Relaxed structures from a DFT study of interstitial C at the Σ9 (221)[1-10] symmetric tilt grain boundary in fluorite CoSi2

They can include metastable forms and reference structures, such as a clean host or a free molecule. Learned potentials proposed many of the starting structures, and made any amorphous part.

A bicrystal and its third vector (CCo84Si168), relaxed in r2SCAN:
253
Lattice="11.276 0 0.0008 0 11.276 0.0037 0.0018 0.0083 25.0423" pbc="T T T"
Si 0.941 6.163 0.242
Si 4.709 6.163 0.242
Si 8.463 6.166 0.242
Co 2.824 4.995 0.587
Co 6.585 4.991 0.596
Co 10.34 4.991 0.596
Si 0.945 3.657 0.81
Si 4.704 3.657 0.81
Si 8.462 3.654 0.814
Si 2.825 9.241 1.07
Si 6.584 9.247 1.078
Si 10.341 9.247 1.077
Co 0.944 8.095 1.354
Co 4.705 8.095 1.354
Co 8.463 8.098 1.361
Si 2.825 6.861 1.879
Si 6.585 6.861 1.881
Si 10.341 6.861 1.88
Si 0.942 1.262 1.992
Si 4.71 1.262 1.992
Si 8.464 1.266 2
Co 2.826 0 2.095
Co 6.587 0.001 2.116
Co 10.342 0.001 2.115
Si 2.826 4.381 2.735
Si 6.587 4.385 2.746
Si 10.341 4.385 2.746
Si 0.946 9.982 2.72
Si 4.706 9.982 2.72
Si 8.464 9.982 2.727
Co 0.945 3.137 3.103
Co 4.707 3.137 3.103
Co 8.464 3.139 3.115
Si 2.826 1.871 3.556
Si 6.587 1.871 3.584
Si 10.341 1.871 3.584
Si 0.945 7.498 3.615
Si 4.707 7.498 3.615
Si 8.464 7.502 3.621
Co 2.826 6.262 4.075
Co 6.587 6.267 4.078
Co 10.341 6.267 4.078
Si 2.827 10.65 4.399
Si 6.585 10.66 4.422
Si 10.344 10.66 4.422
Si 0.943 5.005 4.491
Si 4.709 5.005 4.492
Si 8.464 5.002 4.514
Co 0.948 9.406 4.886
Co 4.705 9.406 4.886
Co 8.465 9.414 4.896
Si 0.94 2.521 5.345
Si 4.714 2.521 5.346
Si 8.465 2.525 5.363
Si 2.827 8.148 5.394
Si 6.587 8.151 5.397
Si 10.343 8.151 5.397
Co 2.827 1.247 5.731
Co 6.588 1.259 5.778
Co 10.342 1.259 5.778
Si 8.466 0.002 6.241
Si 0.945 11.273 6.229
Si 4.71 11.273 6.229
Si 2.828 5.642 6.278
Si 6.598 5.639 6.273
Si 10.334 5.639 6.273
Co 0.937 4.388 6.712
Co 4.719 4.388 6.712
Co 8.466 4.375 6.741
Si 2.828 3.136 7.029
Si 0.947 8.758 7.104
Si 4.71 8.758 7.104
Si 8.466 8.769 7.113
Si 6.587 3.112 7.153
Si 10.345 3.113 7.153
Co 2.828 7.506 7.622
Co 6.587 7.505 7.614
Co 10.345 7.505 7.614
Si 2.829 0.578 7.933
Si 6.59 0.635 8.002
Si 10.344 0.635 8.002
Si 0.95 6.251 8.081
Si 4.707 6.251 8.081
Si 8.466 6.254 8.09
Co 0.948 10.636 8.427
Co 4.711 10.635 8.427
Co 8.467 10.65 8.439
Si 0.95 3.763 8.905
Si 4.709 3.763 8.905
Si 8.467 3.767 8.936
Si 2.829 9.411 8.904
Si 6.591 9.412 8.894
Si 10.343 9.412 8.894
Co 2.83 2.474 9.193
Co 6.584 2.503 9.415
Co 10.351 2.503 9.415
Si 0.952 1.249 9.731
Si 4.708 1.249 9.731
Si 8.468 1.255 9.774
Si 2.829 6.921 9.8
Si 6.588 6.929 9.785
Si 10.346 6.929 9.785
Co 0.954 5.647 10.363
Co 4.704 5.647 10.364
Co 8.468 5.645 10.384
Si 2.829 4.337 10.491
Si 6.584 4.391 10.516
Si 10.351 4.391 10.516
Si 0.948 10.05 10.632
Si 4.712 10.049 10.632
Si 8.468 10.059 10.64
Co 2.83 8.82 11.169
Co 6.591 8.816 11.154
Co 10.345 8.817 11.154
Si 2.83 1.799 11.388
Si 0.948 7.662 11.442
Si 4.711 7.662 11.442
Si 8.468 7.664 11.43
Si 6.581 1.994 11.721
Si 10.355 1.994 11.721
Co 0.958 0.646 11.919
Co 4.703 0.645 11.919
Co 8.468 0.659 11.93
C 2.83 3.458 12.156
Si 2.83 10.735 12.318
Si 6.593 10.75 12.273
Si 10.344 10.751 12.273
Si 6.582 5.103 12.761
Si 10.357 5.102 12.761
Si 2.832 5.183 12.862
Co 0.954 6.3 13.14
Co 4.709 6.301 13.14
Co 8.47 6.282 13.108
Si 6.598 7.631 13.33
Si 10.34 7.631 13.33
Si 2.831 7.688 13.334
Si 0.952 2.026 13.62
Si 4.709 2.025 13.62
Si 8.469 2.042 13.607
Co 6.576 3.187 13.904
Co 10.362 3.188 13.904
Co 2.831 3.249 14.034
Si 8.469 4.419 14.409
Si 0.916 4.453 14.473
Si 4.746 4.453 14.473
Si 6.586 10.025 14.518
Si 10.35 10.025 14.518
Co 8.468 0.011 14.645
Si 2.83 10.012 14.556
Co 0.964 11.279 14.638
Co 4.696 11.279 14.639
Si 2.83 1.319 15.277
Si 6.585 1.296 15.258
Si 10.352 1.296 15.258
Si 0.945 6.908 15.299
Si 4.715 6.908 15.299
Si 8.468 6.9 15.262
Co 6.594 8.151 15.637
Co 10.342 8.151 15.637
Co 2.83 8.141 15.659
Si 0.944 9.414 16.118
Si 4.716 9.414 16.118
Si 8.468 9.418 16.112
Si 2.83 3.813 16.244
Si 6.593 3.788 16.167
Si 10.342 3.788 16.167
Co 8.468 5.025 16.607
Co 0.936 5.04 16.655
Co 4.723 5.04 16.655
Si 0.949 0.626 16.958
Si 4.709 0.626 16.958
Si 8.467 0.626 16.952
Si 2.83 6.291 17.058
Si 6.602 6.298 17.053
Si 10.333 6.298 17.053
Co 6.59 1.874 17.428
Co 10.345 1.874 17.428
Co 2.829 1.866 17.455
Si 0.945 3.133 17.945
Si 4.713 3.133 17.945
Si 8.467 3.14 17.935
Si 2.829 8.766 17.905
Si 6.591 8.765 17.891
Si 10.342 8.766 17.891
Co 0.947 10.028 18.306
Co 4.71 10.028 18.306
Co 8.467 10.031 18.305
Si 6.588 0.01 18.769
Si 10.345 0.01 18.768
Si 0.943 5.67 18.84
Si 4.714 5.67 18.84
Si 8.466 5.659 18.807
Si 2.829 11.275 18.779
Co 2.828 6.917 19.28
Co 6.594 6.919 19.277
Co 10.339 6.92 19.278
Si 6.589 2.525 19.647
Si 10.343 2.525 19.647
Si 2.828 2.532 19.664
Si 0.944 8.18 19.686
Si 4.712 8.18 19.686
Si 8.466 8.186 19.688
Co 0.945 3.791 20.157
Co 4.711 3.79 20.157
Co 8.466 3.792 20.151
Si 0.946 10.656 20.532
Si 4.709 10.656 20.532
Si 8.465 10.658 20.532
Si 2.828 5.038 20.628
Si 6.59 5.043 20.628
Si 10.342 5.043 20.628
Co 2.827 0.641 20.967
Co 6.586 0.643 20.966
Co 10.344 0.643 20.966
Si 0.947 1.875 21.426
Si 4.707 1.875 21.426
Si 8.465 1.878 21.425
Si 2.827 7.532 21.467
Si 6.589 7.531 21.466
Si 10.341 7.531 21.466
Co 0.947 8.794 21.934
Co 4.707 8.794 21.934
Co 8.465 8.798 21.936
Si 0.945 4.363 22.322
Si 4.709 4.363 22.322
Si 8.465 4.365 22.32
Si 2.827 10.04 22.296
Si 6.586 10.042 22.3
Si 10.344 10.042 22.299
Co 2.827 5.657 22.929
Co 6.584 5.661 22.938
Co 10.345 5.661 22.938
Si 0.948 6.92 23.043
Si 4.705 6.92 23.043
Si 8.465 6.925 23.049
Si 2.827 1.239 23.163
Si 6.586 1.241 23.163
Si 10.344 1.241 23.163
Co 0.947 2.477 23.683
Co 4.706 2.477 23.683
Co 8.465 2.477 23.683
Si 2.827 3.624 23.963
Si 6.586 3.624 23.967
Si 10.344 3.624 23.967
Si 0.946 9.314 24.229
Si 4.707 9.314 24.229
Si 8.465 9.315 24.233
Co 2.826 10.645 24.446
Co 6.585 10.649 24.451
Co 10.343 10.649 24.451
Si 0.949 0.545 24.799
Si 4.702 0.545 24.799
Si 8.464 0.548 24.804
